Relaxed surfaces of TaBe3N3 (P63/mmc)

Miller indices refer to the conventional cell with roughly a = 2.9 Å, c = 30.5 Å. A slab's termination, or an adsorbate's site, needn't be the most stable one. Unless it was free, the lattice is the bulk crystal's, which may come from another functional.

A (10-10) slab (60 Be, 60 N and 20 Ta atoms), relaxed in r2SCAN:
140
Lattice="2.8912 0 0 0 30.6806 0 0 0 26.5847" pbc="T T F"
Ta 0 6.271 7.407
Ta 0 9.069 7.407
N 0 17.683 7.62
N 0 28.338 7.62
Be 0 19.28 7.696
Be 0 26.74 7.696
Be 0 16.131 7.803
Be 0 29.89 7.803
N 1.446 4.838 8.177
N 1.446 10.503 8.177
N 1.446 7.67 8.281
N 1.446 20.069 8.263
N 1.446 25.952 8.263
Be 1.446 17.788 8.374
N 1.446 23.01 8.375
Be 1.446 28.232 8.374
N 1.446 0.09 8.466
Be 1.446 1.847 8.494
Be 1.446 13.493 8.494
N 1.446 15.251 8.466
Be 0 4.022 8.677
Be 0 11.318 8.677
N 0 2.369 8.996
N 0 12.971 8.996
Ta 0 21.59 9.017
Ta 0 24.43 9.017
Be 0 0.671 9.351
Be 0 14.669 9.351
Ta 1.446 6.213 9.918
Ta 1.446 9.128 9.918
Be 1.446 19.443 9.954
Be 1.446 26.578 9.954
Be 1.446 16.146 10.125
N 1.446 17.78 10.063
N 1.446 28.241 10.063
Be 1.446 29.875 10.125
Be 0 2.709 10.727
Be 0 12.632 10.727
N 0 20.148 10.75
N 0 23.01 10.736
N 0 25.873 10.75
N 0 4.764 10.798
N 0 7.67 10.769
N 0 10.577 10.798
N 0 15.373 10.884
Be 0 17.818 10.865
Be 0 28.202 10.865
N 0 30.648 10.884
N 1.446 2.474 11.555
Be 1.446 4.15 11.606
Be 1.446 11.19 11.606
N 1.446 12.866 11.555
Ta 1.446 21.584 11.578
Ta 1.446 24.437 11.578
Be 1.446 0.799 11.68
Be 1.446 14.541 11.68
Ta 0 6.238 12.466
Ta 0 9.102 12.466
Be 0 16.121 12.496
N 0 17.8 12.524
Be 0 19.463 12.466
Be 0 26.557 12.466
N 0 28.221 12.524
Be 0 29.9 12.496
Be 1.446 2.528 13.239
Be 1.446 12.812 13.239
N 1.446 0 13.292
N 1.446 4.788 13.311
N 1.446 7.67 13.304
N 1.446 10.552 13.311
N 1.446 15.34 13.292
Be 1.446 17.869 13.345
N 1.446 20.128 13.273
N 1.446 23.01 13.28
N 1.446 25.893 13.273
Be 1.446 28.152 13.345
Be 0 0.781 14.089
N 0 2.46 14.061
Be 0 4.123 14.118
Be 0 11.217 14.118
N 0 12.88 14.061
Be 0 14.559 14.089
Ta 0 21.579 14.118
Ta 0 24.442 14.118
Be 1.446 16.14 14.904
Be 1.446 29.881 14.904
Ta 1.446 6.243 15.006
Ta 1.446 9.097 15.006
N 1.446 17.814 15.029
Be 1.446 19.49 14.979
Be 1.446 26.53 14.979
N 1.446 28.207 15.029
N 0 0.033 15.701
Be 0 2.478 15.719
Be 0 12.862 15.719
N 0 15.308 15.701
N 0 4.808 15.835
N 0 7.67 15.849
N 0 10.532 15.835
N 0 20.104 15.787
N 0 23.01 15.816
N 0 25.917 15.787
Be 0 18.049 15.857
Be 0 27.972 15.857
Be 1.446 0.806 16.46
N 1.446 2.44 16.522
N 1.446 12.9 16.522
Be 1.446 14.534 16.46
Be 1.446 4.102 16.63
Be 1.446 11.238 16.63
Ta 1.446 21.553 16.666
Ta 1.446 24.468 16.666
Be 0 16.011 17.234
Be 0 30.009 17.234
Ta 0 6.25 17.568
Ta 0 9.09 17.568
N 0 17.709 17.588
N 0 28.312 17.588
Be 0 19.362 17.908
Be 0 26.659 17.908
N 1.446 15.43 18.119
Be 1.446 17.187 18.091
Be 1.446 28.834 18.091
N 1.446 30.591 18.119
Be 1.446 2.448 18.211
N 1.446 7.67 18.209
Be 1.446 12.892 18.211
N 1.446 4.729 18.322
N 1.446 10.611 18.322
N 1.446 23.01 18.304
N 1.446 20.178 18.407
N 1.446 25.843 18.407
Be 0 0.791 18.782
Be 0 14.549 18.782
Be 0 3.94 18.889
Be 0 11.4 18.889
N 0 2.343 18.965
N 0 12.997 18.965
Ta 0 21.612 19.178
Ta 0 24.409 19.178

A (10-11) slab (60 Be, 60 N and 20 Ta atoms), relaxed in r2SCAN with the first 54 atoms held:
140
Lattice="2.8912 0 0 1.4456 30.7826 0 0 0 28.0643" pbc="T T F"
N 1.446 7.034 11.733
N 2.891 17.155 11.722
Be 2.891 18.814 11.857
Be 2.891 0.075 12.003
N 1.446 9.926 11.969
N 2.891 1.729 12.138
Be 1.446 12.271 12.161
Be 2.891 3.389 12.273
N 1.446 14.678 12.357
Be 2.891 25.968 12.441
Be 1.446 17.086 12.554
N 2.891 27.628 12.577
N 1.446 19.431 12.745
Be 2.891 29.282 12.712
Be 2.891 10.543 12.857
N 2.891 12.202 12.993
N 1.446 22.323 12.981
Be 2.891 13.857 13.128
N 1.446 25.216 13.217
Ta 1.446 5.46 13.28
Be 1.446 27.56 13.409
Ta 1.446 8.336 13.514
N 1.446 29.968 13.605
Ta 2.891 20.817 13.696
Be 2.891 1.593 13.801
Ta 2.891 23.693 13.93
N 2.891 3.938 13.993
Be 1.446 15.296 14.082
N 2.891 6.83 14.229
N 1.446 16.951 14.217
Be 1.446 18.611 14.353
N 2.891 9.723 14.465
Be 2.891 30.654 14.498
N 1.446 1.526 14.633
Be 2.891 12.067 14.656
Be 1.446 3.185 14.769
N 2.891 14.475 14.853
Be 1.446 25.764 14.937
Be 2.891 16.882 15.049
N 1.446 27.424 15.072
N 2.891 19.227 15.241
Be 1.446 29.079 15.207
Be 1.446 10.339 15.353
N 1.446 11.999 15.488
N 2.891 22.119 15.477
Be 1.446 13.653 15.623
N 2.891 25.012 15.713
Ta 2.891 5.256 15.775
Be 2.891 27.357 15.904
Ta 2.891 8.132 16.01
N 2.891 29.764 16.101
Ta 1.446 20.613 16.191
Be 1.446 1.389 16.297
Ta 1.446 23.49 16.426
Be 2.891 26.479 7.681
N 2.891 28.084 7.722
Be 2.891 29.614 8.039
N 1.446 22.717 8.097
N 1.446 25.661 8.194
Ta 1.446 5.909 8.276
Ta 1.446 8.725 8.525
Be 1.446 27.896 8.46
Ta 2.891 21.251 8.685
Ta 2.891 24.07 8.819
N 1.446 30.451 8.783
N 2.891 4.429 8.927
Be 2.891 1.433 8.987
N 2.891 7.237 9.246
Be 1.446 18.969 9.244
Be 1.446 15.775 9.335
N 1.446 17.33 9.276
N 2.891 10.056 9.421
N 1.446 1.888 9.549
Be 1.446 3.584 9.454
Be 1.446 0.173 9.702
Be 2.891 12.995 9.901
N 2.891 14.785 9.943
Be 1.446 26.136 9.926
Be 2.891 17.42 10.041
Be 1.446 10.795 10.142
N 1.446 27.794 10.143
N 2.891 19.644 10.202
Be 1.446 29.409 10.325
N 1.446 12.476 10.412
N 2.891 22.51 10.441
Be 1.446 14.161 10.739
N 2.891 25.386 10.681
Ta 2.891 5.645 10.762
Be 2.891 27.685 10.93
Ta 2.891 8.544 11.012
Ta 1.446 21.003 11.172
N 2.891 30.13 11.175
Be 1.446 2.026 11.31
Ta 1.446 23.877 11.396
N 1.446 4.091 11.485
Be 2.891 15.533 11.626
N 1.446 3.747 16.506
Be 2.891 15.062 16.545
N 1.446 6.612 16.727
N 2.891 16.726 16.74
Be 2.891 18.361 16.847
Be 1.446 30.488 16.94
N 1.446 9.469 16.974
N 2.891 1.321 17.081
Be 1.446 11.921 17.148
Be 2.891 2.995 17.257
N 1.446 14.332 17.269
Be 1.446 16.394 17.568
Be 2.891 28.977 17.604
N 1.446 19.097 17.675
Be 2.891 25.564 17.651
N 2.891 27.273 17.655
Be 2.891 10.157 17.859
N 2.891 11.824 17.927
Be 2.891 13.521 18.131
N 1.446 21.872 18.053
Be 1.446 27.689 18.245
Ta 1.446 5.067 18.336
N 1.446 24.732 18.252
N 1.446 29.47 18.494
Ta 1.446 7.889 18.561
Ta 2.891 20.311 18.731
Be 2.891 1.274 18.771
Ta 2.891 23.268 18.905
N 2.891 3.478 18.989
N 2.891 6.405 19.074
Be 2.891 30.331 19.236
N 1.446 16.583 19.315
Be 1.446 18.321 19.303
N 2.891 9.273 19.433
N 1.446 1.081 19.512
Be 1.446 2.686 19.525
Be 1.446 14.954 19.478
Be 2.891 11.721 19.623
N 2.891 14.001 19.824
Be 2.891 17.07 19.857
N 2.891 18.775 19.967
Be 1.446 10.036 20.09
N 1.446 11.57 20.379
Be 1.446 13.128 20.408

A (10-12) slab (60 Be, 60 N and 20 Ta atoms), relaxed in r2SCAN:
140
Lattice="2.8912 0 0 0 31.0866 0 0 0 27.7471" pbc="T T F"
Be 0 26.095 7.717
N 1.446 22.323 7.812
N 0 27.679 7.901
N 1.446 25.234 8.158
Ta 0 20.814 8.275
Be 0 29.177 8.33
N 0 9.66 8.431
Be 1.446 15.332 8.444
N 1.446 16.886 8.589
Ta 0 23.608 8.642
Be 1.446 27.443 8.627
Be 0 11.352 8.665
Be 1.446 18.451 8.76
N 0 14.415 8.953
Ta 0 5.125 9.069
Be 1.446 10.06 9.128
N 1.446 29.939 9.126
N 1.446 11.795 9.241
Be 1.446 13.435 9.226
Be 0 16.697 9.337
Be 1.446 0.571 9.423
Ta 0 8.03 9.534
N 1.446 3.585 9.551
N 0 19.135 9.648
Be 0 2.685 9.919
Be 1.446 25.566 9.925
N 0 1.017 9.999
N 1.446 6.41 10.067
N 0 21.918 10.126
Be 0 30.368 10.092
N 1.446 27.187 10.299
N 0 24.744 10.603
Be 1.446 28.786 10.62
N 1.446 9.136 10.691
Be 0 14.762 10.672
Ta 1.446 20.362 10.737
Be 1.446 11.823 10.99
N 0 16.437 11.025
Be 0 27.009 11.083
Ta 1.446 23.186 11.186
Be 0 18.068 11.251
Ta 1.446 4.647 11.522
N 1.446 13.889 11.464
N 0 29.432 11.492
Be 0 9.805 11.594
Be 0 1.08 11.768
N 0 11.445 11.781
Be 1.446 16.254 11.815
Ta 1.446 7.48 12.037
Be 0 13.095 12.115
N 0 3.087 12.162
N 1.446 18.663 12.173
Be 0 25.137 12.398
Be 1.446 30.12 12.407
N 1.446 0.708 12.547
N 0 5.923 12.609
N 1.446 21.511 12.638
N 0 26.768 12.726
Be 1.446 2.348 12.874
Be 0 28.43 12.962
N 0 8.783 13.095
N 1.446 24.349 13.098
Be 1.446 14.388 13.169
Ta 0 19.949 13.225
Be 0 11.23 13.456
N 1.446 16.032 13.482
Be 1.446 26.572 13.527
Be 1.446 17.673 13.717
Ta 0 22.785 13.693
N 0 13.527 13.874
N 1.446 29.07 13.874
Be 1.446 9.38 14.031
Ta 0 4.269 14.054
Be 1.446 0.481 14.221
N 1.446 11.021 14.265
Be 0 15.823 14.291
Ta 0 7.104 14.522
N 1.446 2.704 14.649
Be 1.446 12.665 14.578
N 0 18.27 14.652
Be 0 29.709 14.785
Be 1.446 24.705 14.873
N 0 0.285 15.021
N 1.446 5.542 15.109
N 0 21.13 15.138
N 1.446 26.345 15.2
Be 0 1.916 15.35
Be 1.446 28.019 15.34
N 1.446 8.39 15.574
Be 0 13.958 15.632
N 0 23.966 15.586
Ta 1.446 19.573 15.71
Be 1.446 10.799 15.933
N 0 15.608 15.966
Be 0 25.973 15.979
Be 0 17.248 16.153
Ta 1.446 22.406 16.226
N 1.446 13.164 16.283
N 0 28.708 16.255
Be 0 8.986 16.496
Ta 1.446 3.867 16.561
Be 0 0.044 16.664
N 0 10.616 16.723
Be 1.446 15.23 16.758
Ta 1.446 6.691 17.01
N 0 2.309 17.144
Be 0 12.291 17.075
N 1.446 17.918 17.056
Be 1.446 29.354 17.127
N 1.446 30.953 17.448
N 0 5.135 17.621
N 1.446 20.643 17.68
N 0 26.036 17.749
Be 0 27.772 17.655
Be 1.446 1.487 17.822
Be 0 24.368 17.828
N 0 7.918 18.099
Ta 0 19.023 18.214
N 1.446 23.468 18.196
Be 1.446 26.482 18.324
Be 0 10.356 18.41
Be 1.446 13.618 18.521
N 1.446 15.258 18.506
Be 1.446 16.993 18.619
N 1.446 28.201 18.621
Ta 0 21.928 18.678
N 0 12.638 18.794
Be 1.446 8.602 18.987
Ta 0 3.445 19.105
Be 0 15.701 19.082
Be 1.446 30.697 19.12
N 1.446 10.167 19.158
Be 1.446 11.721 19.303
N 0 17.393 19.316
Be 0 28.963 19.418
Ta 0 6.239 19.473
N 1.446 1.819 19.589
N 0 30.46 19.847
N 1.446 4.73 19.935
Be 0 0.958 20.03

A (0001) slab (48 Be, 48 N and 16 Ta atoms), relaxed in r2SCAN with the first 76 atoms held:
112
Lattice="2.8912 0 0 0 10.0155 0 0 0 45.5806" pbc="T T F"
Be 0 1.669 12.288
Be 1.446 4.173 12.288
Be 0 6.677 12.288
Be 1.446 9.181 12.288
N 0 0 12.974
N 1.446 2.504 12.974
N 0 5.008 12.974
N 1.446 7.512 12.974
Ta 1.446 0.835 14.433
Ta 0 3.338 14.433
Ta 1.446 5.842 14.433
Ta 0 8.346 14.433
N 0 0 15.876
N 1.446 2.504 15.876
N 0 5.008 15.876
N 1.446 7.512 15.876
Ta 1.446 0.835 17.319
Ta 0 3.338 17.319
Ta 1.446 5.842 17.319
Ta 0 8.346 17.319
N 0 0 18.778
N 1.446 2.504 18.778
N 0 5.008 18.778
N 1.446 7.512 18.778
Be 0 1.669 19.465
Be 1.446 4.173 19.465
Be 0 6.677 19.465
Be 1.446 9.181 19.465
Be 0 0 21.131
N 0 1.669 21.13
Be 1.446 2.504 21.131
N 1.446 4.173 21.13
Be 0 5.008 21.131
N 0 6.677 21.13
Be 1.446 7.512 21.131
N 1.446 9.181 21.13
Be 0 1.669 22.79
Be 1.446 4.173 22.79
Be 0 6.677 22.79
Be 1.446 9.181 22.79
N 0 0 23.546
N 1.446 2.504 23.546
N 0 5.008 23.546
N 1.446 7.512 23.546
Be 1.446 0.835 24.302
Be 0 3.338 24.302
Be 1.446 5.842 24.302
Be 0 8.346 24.302
Be 0 0 25.962
N 1.446 0.835 25.963
Be 1.446 2.504 25.962
N 0 3.338 25.963
Be 0 5.008 25.962
N 1.446 5.842 25.963
Be 1.446 7.512 25.962
N 0 8.346 25.963
Be 1.446 0.835 27.628
Be 0 3.338 27.628
Be 1.446 5.842 27.628
Be 0 8.346 27.628
N 0 0 28.314
N 1.446 2.504 28.314
N 0 5.008 28.314
N 1.446 7.512 28.314
Ta 0 1.669 29.773
Ta 1.446 4.173 29.773
Ta 0 6.677 29.773
Ta 1.446 9.181 29.773
N 0 0 31.216
N 1.446 2.504 31.216
N 0 5.008 31.216
N 1.446 7.512 31.216
Ta 0 1.669 32.659
Ta 1.446 4.173 32.659
Ta 0 6.677 32.659
Ta 1.446 9.181 32.659
Be 0 8.324 7.645
Be 1.446 5.814 7.734
Be 1.446 0.884 7.813
N 1.446 7.53 8.071
N 0 9.904 8.059
N 0 5.156 8.209
N 1.446 2.357 8.403
Be 1.446 3.975 8.794
Be 0 1.956 9.033
Be 0 6.649 9.012
Be 1.446 9.16 8.969
Be 0 4.97 10.511
Be 1.446 2.487 10.57
N 1.446 4.163 10.579
N 0 6.694 10.628
N 1.446 9.18 10.607
Be 0 0.026 10.665
N 0 1.658 10.667
Be 1.446 7.516 10.735
N 0 0.019 34.147
N 0 5.009 34.066
N 1.446 7.499 34.077
N 1.446 2.511 34.188
Be 0 3.448 34.703
Be 1.446 0.743 34.793
Be 1.446 5.831 34.894
Be 0 8.209 34.887
Be 1.446 2.712 36.004
N 0 3.254 36.412
N 1.446 5.741 36.51
N 0 8.216 36.517
N 1.446 0.9 36.616
Be 0 9.742 36.648
Be 0 5.017 36.681
Be 1.446 7.383 36.696
Be 0 1.746 36.983
